Relaxed point defects in Ba2BiAlS5 (Pnma)

Each is one defect in a periodic cell, named by the atoms that it adds and removes. Nearby atoms may have rearranged, and its site needn't be the most stable one. Unless it was free, the lattice is the bulk crystal's, which may come from another functional.

Mg in place of one Al atom (Al7Ba16Bi8MgS40, charge +1), loosely relaxed in r2SCAN+rVV10:
72
Lattice="0 8.9154 8.9026 0 8.9154 -8.9026 -12.148 0 8.9026" pbc="T T T"
S -0.684 9.35 -6.079
Ba -3.869 9.019 -5.428
Bi -0.146 11.128 -4.174
S -2.776 6.702 -3.346
S -2.504 11.137 -3.21
Al -4.953 6.716 -2.88
S -5.436 8.483 -1.564
Ba -2.266 13.531 -1.073
Ba -2.165 4.539 -1.047
Ba -2.188 8.818 -0.927
Bi -6.313 11.17 -0.396
S -0.112 15.603 0.192
S -0.033 6.634 0.361
Bi -5.931 6.703 0.356
S -3.599 11.221 0.947
S -3.342 2.232 1.033
Ba -10.037 8.977 0.996
S -3.503 6.68 1.146
S -3.476 15.63 1.132
Al -1.176 2.204 1.493
S -6.807 9.382 1.536
S -6.827 12.952 1.54
S -6.719 4.028 1.589
Mg -1.572 11.446 1.908
S -0.307 9.491 2.526
S -0.689 3.974 2.819
Al -7.265 11.164 2.858
S -0.509 13.208 2.949
S -9.602 6.723 3.322
Ba -4.027 9.001 3.341
Ba -3.909 4.385 3.421
S -9.429 11.128 3.371
Ba -4.045 13.39 3.421
S -6.183 6.707 4.13
Bi -12.003 6.771 4.19
S -6.159 15.634 4.189
S -6.034 11.16 4.683
S -5.949 2.264 4.78
S -2.444 11.138 5.29
Ba -8.236 4.542 5.454
S -2.803 6.718 5.461
Ba -8.269 8.852 5.463
Ba -8.254 13.407 5.509
Al -4.977 6.729 5.959
S -11.564 13.798 6.003
S -11.495 4.964 6.103
S -11.479 8.552 6.182
S -5.44 4.953 7.288
S -5.439 8.502 7.289
S -5.433 13.839 7.321
Al -11.047 15.612 7.273
Al -10.994 6.74 7.432
S -8.749 2.216 7.689
S -8.8 6.628 7.797
Ba -2.168 8.874 7.761
S -8.726 11.107 7.818
S -8.882 15.585 7.804
Bi -6.264 11.188 8.537
S -12.135 2.19 8.555
Bi -5.884 6.713 9.235
S -11.976 10.405 9.566
Ba -10.027 4.284 9.863
Ba -9.54 8.732 10.034
Ba -9.973 13.303 9.983
S -6.522 9.419 10.526
Al -7.118 11.168 11.836
S -9.518 6.52 12.257
S -9.297 11.107 12.264
Bi -11.962 6.604 12.907
Bi -12.104 11.359 13.661
Ba -8.232 8.836 14.4
S -11.518 8.449 14.797

Mg in place of one Al atom (Al15Ba32Bi16MgS80, charge -1), relaxed in r2SCAN+rVV10:
144
Lattice="-12.148 8.9154 -8.9026 -12.148 8.9154 8.9026 12.148 8.9154 -8.9026" pbc="T T T"
S -0.671 18.286 -14.927
S 2.599 15.607 -14.533
Ba -3.924 17.911 -14.369
Bi 0.175 15.599 -13.747
S -6.024 20.06 -13.094
Ba 3.915 13.458 -12.349
S -2.761 15.597 -12.272
S 0.658 13.844 -11.805
Al -4.934 15.597 -11.793
S -5.424 13.826 -10.477
Al 1.135 15.611 -10.481
S -5.423 17.375 -10.482
S -8.672 11.142 -10.069
S 3.511 11.143 -10.082
S -8.67 20.058 -10.071
S -8.826 15.601 -9.977
Ba -2.164 13.424 -9.91
Ba -2.162 17.744 -9.922
S 0.108 11.144 -9.395
Bi 5.922 11.144 -9.284
Bi -6.252 20.059 -9.276
Bi -6.213 11.143 -9.245
S -12.21 15.602 -8.619
S -0.067 15.609 -8.649
S -12.21 24.518 -8.619
Bi -5.906 15.596 -8.539
Ba -9.998 9.012 -7.913
Ba 2.12 9.02 -7.925
S -3.468 11.145 -7.886
Ba -9.998 13.275 -7.914
Ba 2.12 13.267 -7.925
Ba -9.997 17.912 -7.89
Ba -9.998 22.207 -7.892
S 8.819 11.145 -7.814
S -3.318 20.06 -7.821
S -3.483 15.609 -7.75
Mg -1.141 11.144 -7.414
S -6.765 9.36 -7.329
S 5.413 9.37 -7.346
Al -13.306 11.144 -7.335
S -6.766 12.927 -7.33
S 5.413 12.918 -7.347
S -6.733 18.285 -7.335
Al -13.283 20.059 -7.312
S -6.734 21.834 -7.336
S -0.633 9.28 -5.989
Al -7.231 11.144 -6.02
Al 4.927 11.144 -6.031
S -12.819 12.918 -6.025
S -0.634 13.009 -5.99
S -12.801 18.291 -5.993
S -0.66 18.282 -6.023
Al -7.22 20.06 -6.021
S -12.801 21.828 -5.994
S 2.588 6.708 -5.623
S 2.756 11.144 -5.554
S -9.549 15.594 -5.631
S 2.588 15.579 -5.623
Ba -3.907 9.018 -5.506
S -9.405 11.143 -5.536
Ba -16.072 13.293 -5.467
Ba -3.907 13.271 -5.507
Ba -16.064 17.915 -5.47
Ba -3.909 17.906 -5.468
S -9.391 20.059 -5.536
Ba -16.064 22.205 -5.471
Bi 0.167 6.743 -4.811
Bi 0.167 15.544 -4.81
Bi -11.973 15.603 -4.845
S -6.131 6.691 -4.73
S 6.011 6.682 -4.725
S -6.131 15.597 -4.73
S -6.024 11.144 -4.189
Bi -0.18 11.145 -4.157
S -18.167 20.06 -4.188
S -6.01 20.06 -4.191
Bi -12.33 11.145 -4.085
Bi -12.328 20.06 -4.004
Ba 3.901 4.53 -3.423
S -2.756 6.693 -3.369
Ba -8.237 8.834 -3.45
Ba 3.905 8.828 -3.447
Ba -8.236 13.453 -3.449
Ba 3.905 13.459 -3.447
S -14.909 15.608 -3.369
S -2.756 15.596 -3.369
Ba -8.233 17.745 -3.447
S -14.753 11.145 -3.288
S -2.595 11.145 -3.309
S -14.773 20.061 -3.307
S 0.666 4.895 -2.853
Al -4.928 6.696 -2.897
S -11.494 8.467 -2.897
S -11.494 13.821 -2.897
Al -17.082 15.607 -2.89
Al -4.928 15.592 -2.897
S -11.49 17.359 -2.904
S 0.669 8.46 -2.84
S 0.669 13.828 -2.84
S -5.416 4.919 -1.582
Al 1.145 6.671 -1.553
S -5.418 8.464 -1.576
S -17.57 13.83 -1.578
S -5.417 13.825 -1.575
Al -11.013 15.593 -1.579
Al 1.145 15.618 -1.553
S -17.573 17.378 -1.575
S -5.416 17.37 -1.583
S -8.674 11.143 -1.166
S -8.84 6.689 -1.096
S -20.974 15.601 -1.074
S -8.84 15.598 -1.096
Ba -2.151 4.544 -1.019
Ba -2.149 8.845 -1.024
Ba -2.149 13.445 -1.023
Ba -14.31 13.46 -1.018
Ba -2.151 17.745 -1.019
Ba -14.312 17.781 -1.008
Bi -6.253 11.143 -0.377
S 0.038 2.228 -0.266
S -12.094 11.144 -0.272
S 0.057 11.144 -0.251
S -12.215 15.596 0.254
Bi -5.905 6.685 0.361
Bi -18.054 15.608 0.364
Bi -5.906 15.604 0.361
Ba -10 8.988 1.02
Ba -10 13.3 1.02
S -3.308 11.145 1.086
S -3.484 6.689 1.156
S -15.631 15.598 1.153
S -3.485 15.602 1.156
S -6.734 9.37 1.564
Al -13.291 11.144 1.57
S -6.734 12.918 1.564
Al -7.219 11.144 2.882
S -12.808 12.922 2.879
S -9.392 11.144 3.358
Ba -16.057 13.299 3.434
S -6.137 6.691 4.178
Bi -12.317 11.145 4.822
Ba -8.248 8.841 5.479
S -14.743 11.145 5.613
S -11.482 8.477 6.049

Mg in place of one Al atom (Al15Ba32Bi16MgS80, atomic moments summing to 0.7 μB), relaxed in r2SCAN+rVV10:
144
Lattice="-12.148 8.9154 -8.9026 -12.148 8.9154 8.9026 12.148 8.9154 -8.9026" pbc="T T T"
S -0.686 18.291 -14.935
S 2.603 15.612 -14.526
Ba -3.92 17.907 -14.364
Bi 0.175 15.61 -13.744
S -6.023 20.059 -13.083
Ba 3.9 13.483 -12.357
S -2.758 15.617 -12.276
S 0.653 13.849 -11.807
Al -4.931 15.611 -11.791
S -5.41 13.836 -10.477
Al 1.141 15.614 -10.48
S -5.421 17.383 -10.473
S -8.659 11.142 -10.059
S 3.343 11.143 -10.068
S -8.665 20.058 -10.057
S -8.819 15.592 -9.961
Ba -2.155 13.482 -9.937
Ba -2.158 17.755 -9.916
S 0.232 11.144 -9.411
Bi -6.212 11.143 -9.27
Bi -6.246 20.058 -9.253
Bi 5.82 11.143 -9.249
S -12.208 15.596 -8.605
S -0.053 15.61 -8.64
S -12.208 24.523 -8.605
Bi -5.898 15.603 -8.533
S -3.314 11.145 -7.982
Ba -9.989 9.014 -7.899
Ba -9.989 13.272 -7.899
Ba -9.992 17.91 -7.888
Ba -9.992 22.208 -7.888
Ba 2.16 8.932 -7.835
S 8.785 11.145 -7.835
Ba 2.161 13.355 -7.835
S -3.314 20.06 -7.812
S -3.472 15.613 -7.745
Al -13.324 11.144 -7.351
Mg -1.022 11.143 -7.365
S -6.715 9.368 -7.335
S 5.398 9.372 -7.331
S -6.715 12.919 -7.336
S 5.398 12.915 -7.332
S -6.73 18.283 -7.313
Al -13.285 20.059 -7.327
S -6.731 21.835 -7.314
S -0.59 9.274 -5.965
Al -7.204 11.144 -6.023
Al 4.917 11.144 -6.002
S -12.834 12.913 -6.033
S -0.59 13.015 -5.967
S -12.801 18.287 -6.008
S -0.656 18.282 -6.013
Al -7.227 20.059 -6.006
S -12.801 21.832 -6.009
S 2.594 6.676 -5.589
S -9.545 15.589 -5.624
S 2.594 15.611 -5.589
Ba -3.878 9.01 -5.512
S -9.378 11.144 -5.533
S 2.748 11.144 -5.537
Ba -16.068 13.297 -5.462
Ba -3.878 13.279 -5.512
Ba -16.057 17.908 -5.46
Ba -3.912 17.915 -5.46
S -9.4 20.059 -5.534
Ba -16.057 22.212 -5.461
Bi 0.169 6.709 -4.779
Bi -11.973 15.592 -4.841
Bi 0.169 15.578 -4.779
S -6.123 6.697 -4.729
S 6.01 6.693 -4.721
S -6.123 15.591 -4.729
S -5.997 11.144 -4.193
S -18.15 20.06 -4.181
S -6.046 20.06 -4.154
Bi -12.331 11.145 -4.092
Bi -0.154 11.145 -4.114
Bi -12.306 20.06 -4.058
Ba -8.248 17.719 -3.456
Ba 3.909 4.527 -3.418
S -2.758 6.688 -3.366
Ba -8.227 8.837 -3.439
Ba 3.908 8.823 -3.414
Ba -8.226 13.449 -3.438
Ba 3.908 13.464 -3.414
S -14.906 15.588 -3.374
S -2.758 15.601 -3.366
S -14.75 11.145 -3.288
S -2.581 11.145 -3.321
S -14.73 20.061 -3.275
Al -4.931 6.687 -2.89
S -11.49 8.471 -2.895
S -11.489 13.817 -2.894
Al -17.079 15.592 -2.889
Al -4.93 15.601 -2.89
S -11.495 17.355 -2.904
S 0.671 4.882 -2.83
S 0.672 8.448 -2.825
S 0.673 13.84 -2.825
S -5.431 4.908 -1.569
S -5.412 8.462 -1.572
S -17.568 13.821 -1.569
S -5.411 13.827 -1.571
Al -11.006 15.591 -1.577
S -17.557 17.369 -1.576
S -5.431 17.381 -1.57
Al 1.151 6.663 -1.534
Al 1.152 15.626 -1.535
S -8.664 11.143 -1.162
S -8.837 6.69 -1.082
S -20.967 15.61 -1.059
S -8.836 15.597 -1.082
Ba -2.156 4.541 -1.017
Ba -2.148 8.843 -1.018
Ba -14.305 13.45 -1.013
Ba -2.148 13.447 -1.018
Ba -14.302 17.723 -1.034
Ba -2.155 17.749 -1.017
Bi -6.245 11.143 -0.365
S 0.037 2.229 -0.269
S -12.091 11.143 -0.26
S 0.06 11.144 -0.261
S -12.2 15.594 0.263
Bi -5.898 6.701 0.365
Bi -18.046 15.602 0.369
Bi -5.898 15.589 0.365
Ba -9.992 9.003 1.03
Ba -9.992 13.284 1.03
S -3.311 11.145 1.091
S -3.48 6.69 1.156
S -15.62 15.593 1.157
S -3.48 15.601 1.156
S -6.724 9.37 1.573
Al -13.288 11.144 1.581
S -6.725 12.918 1.573
Al -7.211 11.144 2.892
S -12.804 12.922 2.889
S -9.382 11.144 3.373
Ba -16.06 13.289 3.442
S -6.138 6.679 4.181
Bi -12.318 11.145 4.832
Ba -8.239 8.844 5.484
S -14.746 11.145 5.613
S -11.476 8.491 6.071
